Relaxed crystal structures

KMoO2 (R-3m), relaxed in r2SCANh:
{"group": "R-3m", "cell": {"a": 3.203, "c": 18.03}, "sites": [["K", "3a", 0, 0, 0], ["Mo", "3b", 0, 0, 0.5], ["O", "6c", 0, 0, 0.2274]]}

Li9Mo13O24 (C2/m), relaxed in r2SCAN+U:
{"group": "C2/m", "cell": {"a": 10.572, "b": 18.915, "c": 5.253, "beta": 108.4}, "sites": [["Mo", "2a", 0, 0, 0], ["Li", "4g", 0, 0.323, 0], ["Li", "2b", 0, 0.5, 0], ["Li", "8j", 0.2607, 0.0963, -0.0087], ["Li", "4e", 0.25, 0.25, 0], ["Mo", "4i", 0.2632, 0, 0.502], ["Mo", "8j", 0.2396, 0.1668, 0.4821], ["Mo", "4h", 0, 0.0871, 0.5], ["Mo", "4h", 0, 0.2532, 0.5], ["Mo", "4h", 0, 0.416, 0.5], ["O", "4i", 0.388, 0, 0.255], ["O", "4i", 0.8812, 0, 0.2717], ["O", "8j", 0.3771, 0.1649, 0.2546], ["O", "8j", 0.8822, 0.1686, 0.2698], ["O", "8j", 0.13, 0.0761, 0.2555], ["O", "8j", 0.138, 0.257, 0.2732], ["O", "8j", 0.1329, 0.4136, 0.2669]]}

Li3Mo4O8 (P2), relaxed in r2SCAN+U:
{"group": "P2", "cell": {"a": 5.283, "b": 6.176, "c": 5.319, "beta": 108.8}, "sites": [["Li", "1a", 0, 0, 0], ["Li", "1a", 0, 0.4626, 0], ["Li", "1b", 0, 0.7938, 0.5], ["Mo", "1c", 0.5, 0.2321, 0], ["Mo", "1c", 0.5, 0.7362, 0], ["Mo", "1d", 0.5, 0.0112, 0.5], ["Mo", "1d", 0.5, 0.4929, 0.5], ["O", "2e", 0.2603, 0.2504, 0.2413], ["O", "2e", 0.2663, 0.7522, 0.2672], ["O", "2e", 0.2675, 0.9915, 0.7686], ["O", "2e", 0.2833, 0.4747, 0.7768]]}

Na2MoO3 (P-1), relaxed in r2SCAN+U:
{"group": "P-1", "cell": {"a": 5.464, "b": 5.479, "c": 5.663, "alpha": 70.82, "beta": 80.51, "gamma": 61.24}, "sites": [["Na", "1a", 0, 0, 0], ["Na", "1g", 0, 0.5, 0.5], ["Na", "2i", 0.3188, 0.3377, 0.0057], ["Mo", "2i", 0.331, 0.8287, 0.4994], ["O", "2i", 0.0126, 0.7909, 0.7119], ["O", "2i", 0.364, 0.5845, 0.2902], ["O", "2i", 0.3667, 0.0631, 0.7049]]}

LiMoO2 (Cmc21), relaxed in r2SCAN+U:
{"group": "Cmc2_1", "cell": {"a": 3.215, "b": 5.284, "c": 10.432}, "sites": [["Li", "4a", 0, 0.0013, 0], ["Mo", "4a", 0, 0.3317, 0.2803], ["O", "4a", 0, 0.0128, 0.6765], ["O", "4a", 0, 0.3277, 0.8993]]}

LiMoO2 (Pmmn), relaxed in r2SCAN+U:
{"group": "Pmmn", "origin": 2, "cell": {"a": 3.028, "b": 4.244, "c": 6.373}, "sites": [["Li", "2a", 0.25, 0.25, 0.083], ["Mo", "2a", 0.25, 0.25, 0.642], ["O", "2b", 0.25, 0.75, 0.1299], ["O", "2b", 0.25, 0.75, 0.6089]]}
